Relaxed surfaces of MnIr2 (Cmcm)

Miller indices refer to the conventional cell with roughly a = 8.2 Å, b = 4.7 Å, c = 4.3 Å. A slab's termination, or an adsorbate's site, needn't be the most stable one. Unless it was free, the lattice is the bulk crystal's, which may come from another functional.

A (001) slab (24 Ir and 12 Mn atoms), relaxed in r2SCAN:
36
Lattice="4.7112 0 0 -0.0205 8.1116 0 0 0 25.178" pbc="T T F"
Mn 0.769 1.372 7.016
Mn 3.115 5.428 7.016
Ir 3.128 2.765 7.2
Ir 0.781 4.028 7.207
Ir 0.762 6.821 7.2
Ir 3.127 8.084 7.207
Ir 1.57 0.041 9.333
Ir 3.952 1.36 9.336
Ir 3.916 4.097 9.333
Ir 1.586 5.416 9.336
Mn 1.583 2.717 9.352
Mn 3.929 6.773 9.352
Mn 0.755 1.332 11.508
Ir 3.131 2.727 11.501
Ir 0.781 4.054 11.505
Mn 3.1 5.387 11.508
Ir 0.765 6.783 11.501
Ir 3.126 8.11 11.505
Ir 1.565 0.002 13.673
Ir 3.926 1.328 13.677
Mn 1.59 2.724 13.67
Ir 3.91 4.058 13.673
Ir 1.56 5.384 13.677
Mn 3.936 6.78 13.67
Mn 0.762 1.339 15.826
Ir 3.105 2.696 15.842
Ir 0.775 4.015 15.845
Mn 3.108 5.395 15.826
Ir 0.739 6.752 15.842
Ir 3.121 8.07 15.845
Ir 1.564 0.028 17.971
Ir 3.929 1.291 17.978
Ir 3.91 4.084 17.971
Ir 1.563 5.347 17.978
Mn 1.576 2.684 18.162
Mn 3.921 6.74 18.162

A (010) slab (40 Ir and 20 Mn atoms), relaxed in r2SCAN:
60
Lattice="4.3432 0 0 0 16.3137 0 0 0 24.498" pbc="T T F"
Mn 3.257 0.019 7.137
Mn 3.257 8.176 7.137
Ir 3.257 2.789 7.329
Ir 3.257 5.392 7.321
Ir 3.257 10.946 7.329
Ir 3.257 13.549 7.321
Ir 1.086 1.387 7.888
Mn 1.086 4.075 7.886
Ir 1.086 6.829 7.91
Ir 1.086 9.544 7.888
Mn 1.086 12.232 7.886
Ir 1.086 14.985 7.91
Ir 3.257 1.331 9.546
Ir 3.257 6.855 9.515
Ir 3.257 9.488 9.546
Ir 3.257 15.012 9.515
Mn 3.257 4.095 9.575
Mn 3.257 12.252 9.575
Mn 1.086 0.008 10.265
Ir 1.086 2.727 10.274
Ir 1.086 5.472 10.296
Mn 1.086 8.165 10.265
Ir 1.086 10.883 10.274
Ir 1.086 13.629 10.296
Ir 3.257 2.758 11.827
Ir 3.257 5.459 11.843
Ir 3.257 10.915 11.827
Ir 3.257 13.616 11.843
Mn 3.257 0.036 11.927
Mn 3.257 8.192 11.927
Mn 1.086 4.107 12.571
Mn 1.086 12.264 12.571
Ir 1.086 1.385 12.671
Ir 1.086 6.84 12.655
Ir 1.086 9.541 12.671
Ir 1.086 14.997 12.655
Ir 3.257 1.416 14.224
Mn 3.257 4.134 14.233
Ir 3.257 6.827 14.202
Ir 3.257 9.573 14.224
Mn 3.257 12.291 14.233
Ir 3.257 14.984 14.202
Mn 1.086 0.047 14.923
Mn 1.086 8.204 14.923
Ir 1.086 2.812 14.952
Ir 1.086 5.444 14.983
Ir 1.086 10.968 14.952
Ir 1.086 13.601 14.983
Mn 3.257 0.067 16.612
Ir 3.257 2.755 16.61
Ir 3.257 5.471 16.588
Mn 3.257 8.224 16.612
Ir 3.257 10.912 16.61
Ir 3.257 13.627 16.588
Ir 1.086 1.353 17.169
Ir 1.086 6.907 17.177
Ir 1.086 9.51 17.169
Ir 1.086 15.064 17.177
Mn 1.086 4.123 17.361
Mn 1.086 12.28 17.361

A (310) slab (24 Ir and 12 Mn atoms, net moment 2 μB), relaxed in r2SCAN:
36
Lattice="4.3432 0 0 0 8.1117 0 0 0 26.9353" pbc="T T F"
Mn 1.086 6.816 7.099
Ir 1.086 4.018 7.335
Ir 1.086 1.422 7.375
Ir 3.257 2.738 7.915
Ir 3.257 0.023 7.955
Mn 3.257 5.42 7.953
Ir 1.086 5.43 9.519
Mn 1.086 2.752 9.575
Ir 1.086 8.109 9.58
Mn 3.257 1.339 10.327
Ir 3.257 4.052 10.302
Ir 3.257 6.798 10.33
Ir 1.086 1.362 11.894
Ir 1.086 4.102 11.91
Mn 1.086 6.81 11.884
Ir 3.257 0.007 12.681
Ir 3.257 2.756 12.69
Mn 3.257 5.419 12.693
Mn 1.086 2.752 14.242
Ir 1.086 5.415 14.245
Ir 1.086 0.052 14.254
Ir 3.257 4.069 15.026
Ir 3.257 6.809 15.041
Mn 3.257 1.361 15.052
Ir 1.086 1.373 16.605
Ir 1.086 4.119 16.633
Mn 1.086 6.832 16.609
Ir 3.257 0.063 17.355
Ir 3.257 2.741 17.416
Mn 3.257 5.419 17.361
Ir 1.086 0.037 18.98
Mn 1.086 2.751 18.982
Ir 1.086 5.433 19.02
Ir 3.257 4.153 19.6
Ir 3.257 6.749 19.56
Mn 3.257 1.355 19.836

A (110) slab (16 Ir and 8 Mn atoms), relaxed in r2SCAN:
24
Lattice="4.3432 0 0 0 4.7112 0 0 0 29.1518" pbc="T T F"
Mn 3.257 3.926 7.102
Ir 1.086 0.726 7.373
Ir 1.086 3.083 8.409
Ir 3.257 1.572 8.461
Ir 3.257 3.922 9.817
Mn 1.086 0.734 9.894
Mn 3.257 1.576 11.223
Ir 1.086 3.104 11.181
Ir 1.086 0.767 12.534
Ir 3.257 3.887 12.549
Ir 3.257 1.547 13.882
Mn 1.086 3.081 13.882
Ir 1.086 0.737 15.27
Mn 3.257 3.914 15.27
Ir 3.257 1.517 16.618
Ir 1.086 3.108 16.603
Mn 1.086 0.708 17.929
Ir 3.257 3.891 17.971
Mn 3.257 1.55 19.258
Ir 1.086 3.073 19.335
Ir 1.086 0.712 20.691
Ir 3.257 3.912 20.743
Ir 3.257 1.558 21.779
Mn 1.086 3.069 22.05
